Relaxed structures: P4/mmm MnIr(112) on Fm-3m LiBr(100)

3 cells of MnIr(112) on 4 of LiBr(100), with [1-10] along [011]; the film is strained by −0.3% and −2.8% in the plane and +1.7% along its normal. The learned potential PET-MAD placed the film on the substrate, for up to three pairs of terminations. DFT then relaxed up to 6 Å on each side of the interface, with the rest of the substrate held and the rest of the film rigid, and the same atoms of each slab alone.

The interface (28 Br, 27 Ir, 28 Li and 27 Mn atoms), relaxed in r2SCAN+rVV10:
110
Lattice="3.8478 0 0 0 15.3912 0 0 0 43.2" pbc="T T F"
Br 1.925 1.92 6.813
Br 1.925 5.768 6.813
Br 1.925 9.615 6.813
Br 1.925 13.463 6.813
Li 0.002 0.001 7.048
Li 0.002 3.849 7.048
Li 0.002 7.697 7.048
Li 0.002 11.545 7.048
Li 1.936 1.931 9.527
Li 1.936 5.779 9.527
Li 1.936 9.627 9.527
Li 1.936 13.474 9.527
Br 0.002 3.845 9.61
Br 0.002 7.692 9.61
Br 0.002 11.54 9.61
Br 0.002 15.388 9.61
Li 0 0 12.293
Br 1.924 1.924 12.293
Li 0 3.848 12.293
Br 1.924 5.772 12.293
Li 0 7.696 12.293
Br 1.924 9.62 12.293
Li 0 11.543 12.293
Br 1.924 13.467 12.293
Br 0 0 15.014
Li 1.924 1.924 15.014
Br 0 3.848 15.014
Li 1.924 5.772 15.014
Br 0 7.696 15.014
Li 1.924 9.62 15.014
Br 0 11.543 15.014
Li 1.924 13.467 15.014
Li 0 0 17.735
Br 1.924 1.924 17.735
Li 0 3.848 17.735
Br 1.924 5.772 17.735
Li 0 7.696 17.735
Br 1.924 9.62 17.735
Li 0 11.543 17.735
Br 1.924 13.467 17.735
Li 1.918 2.013 20.371
Br 3.847 3.836 20.442
Li 1.917 5.766 20.391
Li 1.921 9.578 20.401
Li 1.919 13.426 20.352
Br 0.002 0.026 20.457
Br 3.847 7.715 20.482
Br 3.847 11.536 20.468
Br 1.922 5.734 23.123
Br 1.925 13.501 23.068
Li 3.847 15.331 23.109
Br 1.926 1.834 23.316
Br 1.924 9.721 23.301
Li 3.847 11.698 23.408
Li 3.845 7.592 23.8
Li 0.001 3.935 24.025
Mn 1.924 5.665 25.722
Mn 1.924 0.53 25.76
Mn 1.924 10.763 25.756
Ir 1.924 13.33 25.819
Ir 1.924 3.047 25.884
Ir 1.924 8.219 25.92
Ir 0 4.438 27.024
Ir 0 14.703 27.013
Mn 0 1.865 27.11
Mn 0 7.003 27.082
Ir 0 9.569 27.071
Mn 0 12.134 27.056
Ir 1.924 0.68 28.398
Mn 1.924 3.256 28.397
Ir 1.924 5.81 28.388
Mn 1.924 8.37 28.42
Ir 1.924 10.948 28.392
Mn 1.924 13.502 28.358
Ir 0 2.049 29.738
Mn 0 4.619 29.694
Ir 0 7.177 29.729
Mn 0 9.756 29.707
Ir 0 12.318 29.721
Mn 0 14.878 29.689
Mn 1.924 0.855 31.023
Ir 1.924 3.42 31.023
Mn 1.924 5.985 31.023
Ir 1.924 8.551 31.023
Mn 1.924 11.116 31.023
Ir 1.924 13.681 31.023
Mn 0 2.227 32.361
Ir 0 4.792 32.361
Mn 0 7.357 32.361
Ir 0 9.923 32.361
Mn 0 12.488 32.361
Ir 0 15.053 32.361
Ir 1.924 1.034 33.699
Mn 1.924 3.599 33.699
Ir 1.924 6.164 33.699
Mn 1.924 8.73 33.699
Ir 1.924 11.295 33.699
Mn 1.924 13.86 33.699
Ir 0 2.406 35.036
Mn 0 4.971 35.036
Ir 0 7.536 35.036
Mn 0 10.102 35.036
Ir 0 12.667 35.036
Mn 0 15.232 35.036
Mn 1.924 1.213 36.374
Ir 1.924 3.778 36.374
Mn 1.924 6.343 36.374
Ir 1.924 8.908 36.374
Mn 1.924 11.474 36.374
Ir 1.924 14.039 36.374

The strained slab of P4/mmm MnIr(112) alone (27 Ir and 27 Mn atoms), relaxed in r2SCAN+rVV10:
54
Lattice="3.8478 0 0 0 15.3912 0 0 0 24" pbc="T T F"
Mn 1.923 0.542 6.679
Mn 1.923 5.672 6.679
Mn 1.923 10.802 6.679
Ir 1.923 3.095 6.858
Ir 1.923 8.225 6.858
Ir 1.923 13.355 6.858
Ir 3.847 4.457 7.995
Ir 3.847 9.588 7.995
Ir 3.847 14.718 7.995
Mn 3.847 1.888 8.057
Mn 3.847 7.019 8.057
Mn 3.847 12.149 8.057
Ir 1.923 0.712 9.38
Mn 1.923 3.28 9.387
Ir 1.923 5.842 9.38
Mn 1.923 8.41 9.387
Ir 1.923 10.972 9.38
Mn 1.923 13.54 9.387
Ir 3.847 2.073 10.708
Mn 3.847 4.645 10.676
Ir 3.847 7.204 10.708
Mn 3.847 9.776 10.676
Ir 3.847 12.334 10.708
Mn 3.847 14.906 10.676
Mn 1.923 0.882 12
Ir 1.923 3.447 12
Mn 1.923 6.012 12
Ir 1.923 8.578 12
Mn 1.923 11.143 12
Ir 1.923 13.708 12
Mn 3.847 2.254 13.338
Ir 3.847 4.819 13.338
Mn 3.847 7.384 13.338
Ir 3.847 9.95 13.338
Mn 3.847 12.515 13.338
Ir 3.847 15.08 13.338
Ir 1.923 1.061 14.675
Mn 1.923 3.626 14.675
Ir 1.923 6.191 14.675
Mn 1.923 8.756 14.675
Ir 1.923 11.322 14.675
Mn 1.923 13.887 14.675
Ir 3.847 2.433 16.013
Mn 3.847 4.998 16.013
Ir 3.847 7.563 16.013
Mn 3.847 10.128 16.013
Ir 3.847 12.694 16.013
Mn 3.847 15.259 16.013
Mn 1.923 1.24 17.351
Ir 1.923 3.805 17.351
Mn 1.923 6.37 17.351
Ir 1.923 8.935 17.351
Mn 1.923 11.501 17.351
Ir 1.923 14.066 17.351
